Relaxed structures: P63/mmc Be(10-10) on R-3m NaN3(01-12)

5 cells of Be(10-10) on 2 of NaN3(01-12), with [0001] along [2-1-10]; the film is strained by −0.6% and −3.0% in the plane and +0.5% along its normal. The learned potential PET-MAD placed the film on the substrate, for up to three pairs of terminations. DFT then relaxed up to 6 Å on each side of the interface, with the rest of the substrate held and the rest of the film rigid, and the same atoms of each slab alone.

The interface (Be60N42Na14), relaxed in r2SCAN+rVV10:
116
Lattice="3.5514 0 0 0 10.9642 0 0 0 44.8" pbc="T T F"
N 1.761 2.361 7.223
N 1.761 7.843 7.223
N 1.766 1.232 7.516
N 1.766 6.714 7.516
Na 3.541 3.949 7.558
Na 3.541 9.431 7.558
N 1.77 0.092 7.811
N 1.77 5.574 7.811
N 3.541 3.57 9.999
N 3.541 9.052 9.999
Na 1.772 5.209 10.334
Na 1.772 10.691 10.334
N 3.547 2.465 10.382
N 3.547 7.947 10.382
N 0.003 1.359 10.77
N 0.003 6.841 10.77
N 1.776 4.715 12.775
N 1.776 10.197 12.775
Na 0 0.881 13.216
N 1.776 3.622 13.216
Na 0 6.363 13.216
N 1.776 9.104 13.216
N 1.776 2.528 13.657
N 1.776 8.01 13.657
N 0 0.383 15.627
N 0 5.865 15.627
Na 1.776 2.031 16.068
N 0 4.772 16.068
Na 1.776 7.513 16.068
N 0 10.254 16.068
N 0 3.679 16.509
N 0 9.161 16.509
N 1.776 1.534 18.48
N 1.776 7.016 18.48
N 1.776 0.44 18.921
Na 0 3.181 18.921
N 1.776 5.922 18.921
Na 0 8.664 18.921
N 1.776 4.829 19.361
N 1.776 10.311 19.361
N 0.001 2.678 21.326
N 0.003 8.1 21.326
Na 1.78 9.829 21.725
N 0.003 1.605 21.803
Na 1.778 4.346 21.826
N 0.003 7.056 21.864
N 0.005 0.533 22.281
N 0.003 6.012 22.403
N 1.781 9.212 23.996
N 1.779 3.54 24.138
N 1.78 2.486 24.63
N 1.781 8.191 24.556
Na 0.005 10.787 24.748
Na 0.004 5.35 24.955
N 1.781 1.445 25.193
N 1.78 7.211 25.214
Be 1.781 1.098 26.992
Be 1.781 7.532 27.04
Be 1.781 9.805 27.337
Be 1.781 3.285 27.429
Be 1.781 5.364 27.468
Be 0.005 8.686 27.817
Be 0.005 10.921 27.821
Be 0.005 2.122 27.903
Be 0.005 4.317 27.877
Be 0.005 6.518 27.926
Be 1.781 2.102 29.186
Be 1.781 6.535 29.211
Be 1.781 8.692 29.168
Be 1.781 10.912 29.175
Be 1.781 4.315 29.308
Be 0.005 1.019 29.838
Be 0.005 3.196 29.827
Be 0.005 5.435 29.829
Be 0.005 7.625 29.843
Be 0.005 9.803 29.755
Be 1.781 1.026 31.137
Be 1.781 7.614 31.141
Be 1.781 9.801 31.136
Be 1.781 3.222 31.171
Be 1.781 5.414 31.177
Be 0.005 2.126 31.801
Be 0.005 4.319 31.801
Be 0.005 6.512 31.801
Be 0.005 8.705 31.801
Be 0.005 10.897 31.801
Be 1.781 2.125 33.085
Be 1.781 4.318 33.085
Be 1.781 6.511 33.085
Be 1.781 8.704 33.085
Be 1.781 10.897 33.085
Be 0.004 1.03 33.74
Be 0.004 3.222 33.74
Be 0.004 5.415 33.74
Be 0.004 7.608 33.74
Be 0.004 9.801 33.74
Be 1.782 1.029 35.042
Be 1.782 3.222 35.042
Be 1.782 5.415 35.042
Be 1.782 7.607 35.042
Be 1.782 9.8 35.042
Be 0.006 2.124 35.677
Be 0.006 4.317 35.677
Be 0.006 6.51 35.677
Be 0.006 8.703 35.677
Be 0.006 10.896 35.677
Be 1.782 2.122 37.011
Be 1.782 4.314 37.011
Be 1.782 6.507 37.011
Be 1.782 8.7 37.011
Be 1.782 10.893 37.011
Be 0.005 1.024 37.587
Be 0.005 3.216 37.587
Be 0.005 5.409 37.587
Be 0.005 7.602 37.587
Be 0.005 9.795 37.587

The strained slab of P63/mmc Be(10-10) alone (Be60), relaxed in r2SCAN+rVV10:
60
Lattice="3.5514 0 0 0 10.9642 0 0 0 24" pbc="T T F"
Be 1.781 1.026 6.872
Be 1.781 3.219 6.872
Be 1.781 5.411 6.872
Be 1.781 7.604 6.873
Be 1.781 9.797 6.873
Be 0.005 2.122 7.424
Be 0.005 4.315 7.424
Be 0.005 6.508 7.424
Be 0.005 8.701 7.424
Be 0.005 10.894 7.424
Be 1.781 2.122 8.778
Be 1.781 4.314 8.778
Be 1.781 6.507 8.778
Be 1.781 8.7 8.778
Be 1.781 10.893 8.778
Be 0.005 1.024 9.381
Be 0.005 3.217 9.381
Be 0.005 5.41 9.381
Be 0.005 7.603 9.381
Be 0.005 9.796 9.381
Be 1.781 1.024 10.713
Be 1.781 3.217 10.713
Be 1.781 5.41 10.713
Be 1.781 7.603 10.713
Be 1.781 9.796 10.713
Be 0.005 2.12 11.357
Be 0.005 4.313 11.357
Be 0.005 6.506 11.357
Be 0.005 8.699 11.357
Be 0.005 10.892 11.357
Be 1.78 2.119 12.641
Be 1.78 4.312 12.641
Be 1.78 6.505 12.641
Be 1.78 8.698 12.641
Be 1.78 10.891 12.641
Be 0.004 1.024 13.295
Be 0.004 3.217 13.295
Be 0.004 5.41 13.295
Be 0.004 7.602 13.295
Be 0.004 9.795 13.295
Be 1.781 1.023 14.598
Be 1.781 3.216 14.598
Be 1.781 5.409 14.598
Be 1.781 7.602 14.598
Be 1.781 9.794 14.598
Be 0.006 2.118 15.232
Be 0.006 4.311 15.232
Be 0.006 6.504 15.232
Be 0.006 8.697 15.232
Be 0.006 10.89 15.232
Be 1.781 2.116 16.567
Be 1.781 4.309 16.567
Be 1.781 6.502 16.567
Be 1.781 8.694 16.567
Be 1.781 10.887 16.567
Be 0.005 1.018 17.143
Be 0.005 3.211 17.143
Be 0.005 5.403 17.143
Be 0.005 7.596 17.143
Be 0.005 9.789 17.143
